Relaxed structures: Al0.375Ga0.625As0.0625Sb0.9375/InAs on GaSb(001)

Each layer is strained to the substrate's lattice, and an alloy is one quasirandom cell.

A superlattice of the two layers (Al11As26Ga13In24Sb22), relaxed in r2SCAN:
96
Lattice="8.6394 0 0 0 8.6394 0 0 0 36.477" pbc="T T T"
Al 4.322 0 0.745
Ga 4.324 4.32 0.772
Al 8.638 4.347 0.781
Al 8.637 8.613 0.791
Sb 2.181 4.347 2.308
Sb 6.46 4.339 2.32
Sb 2.182 8.612 2.309
Sb 6.457 8.621 2.321
Al 2.167 2.161 3.801
Ga 6.465 2.162 3.812
Al 2.28 6.479 3.903
Ga 6.38 6.479 3.89
Sb 4.323 2.16 5.345
Sb 8.631 2.167 5.33
As 4.33 6.481 5.344
Sb 8.636 6.471 5.327
Ga 4.325 4.417 6.781
Ga 4.325 8.543 6.786
Ga 8.633 4.324 6.854
Al 8.632 8.634 6.861
Sb 2.175 4.337 8.344
Sb 6.463 4.337 8.351
Sb 2.185 8.62 8.359
Sb 6.451 8.62 8.368
Ga 2.183 2.166 9.871
Ga 6.455 2.166 9.874
Ga 2.166 6.472 9.898
Ga 6.471 6.471 9.9
Sb 4.32 2.171 11.427
Sb 8.638 2.16 11.41
Sb 4.32 6.468 11.43
Sb 8.637 6.479 11.414
Al 4.319 0.001 12.959
Al 0.002 4.334 12.971
Ga 4.32 4.318 12.963
Al -0.001 8.624 12.973
Sb 2.18 4.343 14.509
Sb 6.46 4.335 14.513
Sb 2.173 8.615 14.513
Sb 6.465 8.622 14.519
Al 2.159 2.161 16.015
Ga 6.478 2.162 16.016
Al 2.278 6.478 16.111
Ga 6.381 6.476 16.094
Sb 4.327 2.159 17.526
Sb 8.63 2.163 17.536
As 4.33 6.479 17.525
Sb 8.635 6.475 17.517
In 4.325 4.405 19.179
In 4.325 8.553 19.18
In 8.632 4.332 19.276
In 8.632 8.626 19.269
As 2.184 4.34 20.742
As 2.183 8.619 20.739
As 6.452 4.341 20.753
As 6.454 8.618 20.751
In 2.185 2.159 22.244
In 6.453 2.159 22.25
In 2.162 6.48 22.286
In 6.476 6.48 22.294
As 0.001 2.16 23.746
As 4.317 2.16 23.795
As 0.001 6.48 23.797
As 4.317 6.48 23.807
In 0 0.013 25.296
In 4.319 0.002 25.316
In 0.001 4.307 25.296
In 4.319 4.318 25.315
As 2.155 0.004 26.825
As 6.484 0.004 26.824
As 2.155 4.316 26.825
As 6.484 4.317 26.824
In 2.159 2.16 28.345
In 6.48 2.16 28.345
In 2.158 6.48 28.341
In 6.481 6.48 28.341
As 0 2.16 29.861
As 4.319 2.16 29.862
As 0 6.48 29.861
As 4.319 6.48 29.864
In 0.001 0.001 31.377
In 4.319 0.004 31.384
In 0.001 4.32 31.376
In 4.319 4.317 31.384
As 2.156 0.006 32.902
As 6.484 0.006 32.897
As 2.155 4.315 32.9
As 6.485 4.315 32.896
In 2.149 2.162 34.429
In 6.492 2.162 34.423
In 2.161 6.479 34.409
In 6.479 6.479 34.402
As 4.324 2.163 35.941
As 4.324 6.477 35.935
As 8.635 6.482 35.944
As 8.636 2.159 35.997
